Relaxed structures from a DFT study of one Ca atom on free-standing monolayer 1H-TaS2 with two S vacancies, one in each face and as close as they can be

They can include metastable forms and reference structures, such as a clean host or a free molecule. Learned potentials proposed many of the starting structures, and made any amorphous part.

A slab (CaS30Ta16, net moment 0.9 μB), relaxed in rev-vdW-DF2:
47
Lattice="13.3021 0 0 -6.6511 11.52 0 0 0 17" pbc="T T F"
S 3.275 0.034 6.387
S 6.659 0.018 6.406
S 10.045 0.019 6.37
S -1.63 2.836 6.362
S 1.669 2.822 6.404
S 4.991 2.87 6.417
S 0.025 5.759 6.391
S 3.339 5.753 6.386
S 6.675 5.768 6.41
S 9.974 5.762 6.414
S -1.643 8.639 6.419
S 1.689 8.631 6.392
S 5.027 8.657 6.391
S 8.294 8.666 6.361
S 8.333 2.887 6.454
Ta 6.679 9.714 7.829
Ta 1.568 0.901 7.909
Ta 11.736 0.935 7.856
Ta 0.007 3.819 7.946
Ta -3.345 9.631 7.932
Ta 3.347 9.63 7.937
Ta 8.353 0.923 7.964
Ta 5.001 0.954 7.969
Ta 10.042 3.838 7.975
Ta 3.353 3.871 7.971
Ta 6.632 3.862 7.988
Ta -1.636 6.681 7.966
Ta 1.686 6.71 7.962
Ta 4.989 6.678 7.957
Ta 8.324 6.735 7.969
Ta 0.057 9.612 7.96
S 3.224 0.018 9.501
S 6.659 0.011 9.533
S 10.085 0.019 9.534
S -1.575 2.754 9.515
S 1.637 2.784 9.495
S 4.975 2.86 9.541
S 8.344 2.878 9.509
S 0.028 5.743 9.532
S -3.323 5.77 9.538
S 6.671 5.792 9.542
S 1.705 8.642 9.525
S -1.664 8.655 9.494
S 5.061 8.697 9.49
S -5.063 8.773 9.492
S 3.339 5.762 9.551
Ca 5.855 11.007 10.639

A slab (CaS30Ta16, net moment 0.8 μB), relaxed in rev-vdW-DF2:
47
Lattice="13.3021 0 0 -6.6511 11.52 0 0 0 17" pbc="T T F"
S 3.283 0 6.362
S 1.655 2.834 6.391
S 11.649 2.807 6.369
S 4.982 2.853 6.413
S 0.012 5.737 6.39
S 3.329 5.748 6.389
S 9.954 5.739 6.413
S 6.65 5.756 6.419
S -1.664 8.619 6.424
S 1.669 8.613 6.392
S 5.031 8.659 6.404
S 8.248 8.661 6.388
S -0.013 11.517 6.42
S 3.371 11.508 6.361
S 8.308 2.855 6.459
Ta 1.566 0.874 7.829
Ta 11.692 0.889 7.857
Ta -0.027 3.805 7.939
Ta -3.376 9.598 7.933
Ta 3.337 9.601 7.948
Ta 6.644 9.705 7.911
Ta 4.968 0.941 7.97
Ta 8.346 0.898 7.979
Ta 6.613 3.841 7.991
Ta 10.025 3.815 7.969
Ta 3.346 3.855 7.959
Ta -1.648 6.656 7.963
Ta 1.669 6.7 7.964
Ta 4.965 6.679 7.974
Ta 8.312 6.709 7.972
Ta 0.042 9.588 7.968
S 1.637 2.783 9.491
S 4.958 2.843 9.543
S 8.321 2.85 9.512
S 11.669 2.772 9.539
S 0.011 5.718 9.531
S 9.96 5.744 9.533
S 6.651 5.776 9.544
S -1.689 8.63 9.494
S 1.684 8.619 9.537
S 5.048 8.705 9.498
S 8.236 8.714 9.504
S -3.491 11.514 9.494
S -0.019 11.508 9.537
S 3.469 11.501 9.521
S 3.321 5.743 9.552
Ca 0.036 0.934 10.639

A slab (CaS30Ta16), relaxed in rev-vdW-DF2:
47
Lattice="13.3021 0 0 -6.6511 11.52 0 0 0 17" pbc="T T F"
S 4.571 9.127 6.157
S 10.001 0.254 7.056
S -1.661 3.071 7.128
S 1.529 8.593 7.131
S 1.758 3.056 7.198
S 6.607 0.081 7.289
S 8.274 2.939 7.329
S -0.004 5.861 7.277
S -1.723 8.69 7.325
S -3.428 11.485 7.343
S 5.005 2.9 7.408
S 9.908 5.836 7.364
S 8.233 8.697 7.454
S 6.641 5.806 7.581
S 3.491 5.9 7.551
Ta 6.005 8.123 7.578
Ta 3.289 9.691 8.317
Ta 11.705 1.234 8.604
Ta 1.67 1.232 8.699
Ta 8.353 0.959 8.804
Ta 0.012 3.937 8.792
Ta -0.007 9.665 8.81
Ta 4.963 0.965 8.905
Ta 9.977 3.851 8.859
Ta 1.639 6.73 8.875
Ta -1.667 6.758 8.894
Ta 3.35 3.845 8.972
Ta 6.688 3.766 9.018
Ta -3.289 9.567 9.003
Ta 8.48 6.68 9.127
Ta 5.074 6.267 9.558
S 5.079 8.676 9.717
S 3.661 11.424 10.129
S 1.856 8.763 10.212
S -1.574 2.836 10.349
S 3.029 0.024 10.443
S 6.713 0.001 10.404
S 1.587 2.874 10.428
S -0.003 5.792 10.434
S 4.971 2.797 10.538
S 8.432 2.776 10.466
S -3.183 5.674 10.548
S -1.557 8.676 10.474
S 3.105 5.712 10.704
S -4.845 8.579 10.679
S 6.886 5.598 10.843
Ca 6.81 10.651 10.798

A slab (CaS30Ta16), relaxed in rev-vdW-DF2:
47
Lattice="13.3021 0 0 -6.6511 11.52 0 0 0 17" pbc="T T F"
S 4.598 9.287 6.097
Ca 6.884 10.991 6.59
S 10.149 0.317 7.209
S 1.553 8.601 7.158
S 6.591 0.075 7.35
S 8.051 8.57 7.291
S 8.328 2.914 7.446
S -1.551 3.014 7.369
S 1.701 2.971 7.447
S 0.012 5.818 7.39
S 9.954 5.78 7.436
Ta 5.793 7.836 7.443
S -1.756 8.694 7.366
S 4.977 2.903 7.476
S -3.635 11.482 7.459
S 3.598 5.979 7.581
S 6.729 5.646 7.666
Ta 3.26 9.73 8.387
Ta 0.011 9.657 8.843
Ta 8.341 0.946 8.906
Ta 1.683 6.759 8.91
Ta 4.96 0.985 8.985
Ta 11.699 1.246 8.953
Ta 10.011 3.838 9.002
Ta 0.054 3.965 9.022
Ta -1.676 6.782 8.956
Ta -3.401 9.514 9.03
Ta 1.656 1.224 9.1
Ta 6.675 3.702 9.126
Ta 3.381 3.865 9.072
Ta 8.475 6.696 9.144
Ta 5.119 6.267 9.623
S 5.188 8.705 9.555
S 1.856 8.771 10.264
S 3.539 11.408 10.276
S 0.03 5.901 10.529
S -1.607 8.723 10.489
S 8.271 8.672 10.535
S -3.45 11.501 10.541
S 0.026 11.504 10.46
S 8.434 2.75 10.578
S 4.971 2.788 10.646
S -1.594 2.932 10.609
S -3.206 5.738 10.615
S 1.688 2.983 10.676
S 3.138 5.791 10.76
S 6.93 5.576 10.903

A slab (CaS30Ta16, net moment 0.8 μB), relaxed in rev-vdW-DF2:
47
Lattice="13.3021 0 0 -6.6511 11.52 0 0 0 17" pbc="T T F"
Ca 0.032 0.939 6.361
S 3.322 5.742 7.447
S 1.639 2.782 7.508
S 4.961 2.844 7.456
S 11.668 2.773 7.461
S 8.322 2.85 7.489
S 0.012 5.716 7.47
S 9.962 5.742 7.469
S 6.652 5.777 7.457
S -1.687 8.63 7.506
S 1.685 8.618 7.462
S 5.05 8.705 7.502
S 8.239 8.712 7.497
S -3.485 11.513 7.506
S -0.016 11.507 7.463
S 3.47 11.5 7.479
Ta 4.971 0.942 9.029
Ta 8.348 0.899 9.022
Ta 6.616 3.841 9.01
Ta 10.025 3.815 9.033
Ta 3.349 3.854 9.041
Ta -1.647 6.657 9.038
Ta 1.672 6.701 9.035
Ta 4.965 6.679 9.026
Ta 8.314 6.707 9.03
Ta 0.044 9.586 9.031
Ta 11.691 0.89 9.144
Ta -0.025 3.803 9.06
Ta -3.374 9.597 9.067
Ta 3.337 9.599 9.051
Ta 6.647 9.706 9.088
Ta 1.57 0.873 9.169
S 8.309 2.855 10.543
S 3.286 0 10.637
S 1.657 2.832 10.608
S 11.651 2.807 10.633
S 4.984 2.852 10.588
S 0.014 5.736 10.609
S 3.33 5.747 10.611
S 9.956 5.74 10.59
S 6.65 5.758 10.581
S -1.662 8.62 10.577
S 1.67 8.613 10.609
S 5.033 8.66 10.594
S 8.249 8.661 10.612
S -0.011 11.516 10.579
S 3.371 11.507 10.639

A slab (CaS30Ta16), relaxed in rev-vdW-DF2:
47
Lattice="13.3021 0 0 -6.6511 11.52 0 0 0 17" pbc="T T F"
S 6.542 11.5 6.302
S 11.545 2.817 6.522
S 1.618 2.876 6.497
S 1.587 8.518 6.533
S 8.238 8.515 6.49
S -3.294 11.432 6.454
S -0.052 11.451 6.546
S 3.26 11.452 6.496
S 4.943 2.823 6.559
S -0.07 5.714 6.57
S 3.266 5.715 6.601
S 6.59 5.726 6.649
S 9.866 5.692 6.622
S -1.715 8.548 6.573
S 8.248 2.823 6.653
Ta 1.625 0.84 7.842
Ta 6.813 9.755 7.905
Ta 11.602 0.879 7.991
Ta 8.238 0.836 8.143
Ta 4.962 0.907 8.099
Ta 3.304 3.736 8.132
Ta -0.09 3.764 8.079
Ta -3.41 9.541 8.059
Ta -0.052 9.557 8.12
Ta 3.002 9.63 8.116
Ta 6.532 3.763 8.199
Ta 9.955 3.776 8.181
Ta -1.739 6.633 8.154
Ta 1.581 6.628 8.168
Ta 8.246 6.68 8.202
Ta 4.887 6.348 8.283
S 4.981 8.637 8.973
S 1.534 2.633 9.601
S -3.42 11.47 9.603
S 11.654 2.677 9.67
S 4.899 2.755 9.734
S 8.263 2.783 9.701
S -0.075 5.645 9.707
S 9.898 5.701 9.745
S -1.764 8.598 9.664
S 1.573 8.563 9.748
S 8.174 8.753 9.711
S -0.085 11.448 9.703
S 3.368 11.475 9.672
S 3.186 5.603 9.807
S 6.632 5.664 9.818
Ca -5.86 11.501 10.698

A slab (CaS30Ta16, net moment 0.9 μB), relaxed in rev-vdW-DF2:
47
Lattice="13.3021 0 0 -6.6511 11.52 0 0 0 17" pbc="T T F"
Ca -5.829 11.034 6.358
S 3.212 0.025 7.511
S 6.617 0.004 7.458
S 10.052 0.017 7.515
S 1.562 2.745 7.514
S 11.647 2.779 7.514
S 4.926 2.873 7.486
S 8.311 2.864 7.482
S -0.036 5.748 7.501
S 3.296 5.758 7.457
S 6.611 5.789 7.49
S 9.94 5.759 7.46
S -1.713 8.652 7.503
S 1.639 8.651 7.497
S 8.218 8.702 7.506
S 5.038 8.767 7.513
Ta 8.255 0.945 9.043
Ta 6.63 3.828 9.028
Ta 3.275 3.858 9.042
Ta 9.948 3.868 9.043
Ta 1.656 6.709 9.046
Ta 4.929 6.729 9.041
Ta 11.724 0.893 9.095
Ta 4.993 0.955 9.055
Ta -0.034 3.809 9.071
Ta -1.72 6.708 9.053
Ta 8.308 6.698 9.054
Ta -3.376 9.608 9.08
Ta -0.03 9.627 9.053
Ta 3.318 9.615 9.07
Ta 1.521 0.915 9.169
Ta 6.603 9.717 9.166
S 3.254 0.022 10.624
S 6.622 0.01 10.632
S 10.006 0.028 10.609
S 1.621 2.839 10.642
S 11.614 2.812 10.611
S 4.94 2.887 10.587
S 8.298 2.872 10.588
S -0.032 5.767 10.604
S 3.303 5.754 10.617
S 6.606 5.771 10.582
S 9.936 5.752 10.631
S -1.695 8.642 10.611
S 1.625 8.638 10.607
S 4.987 8.671 10.641
S 8.241 8.665 10.625
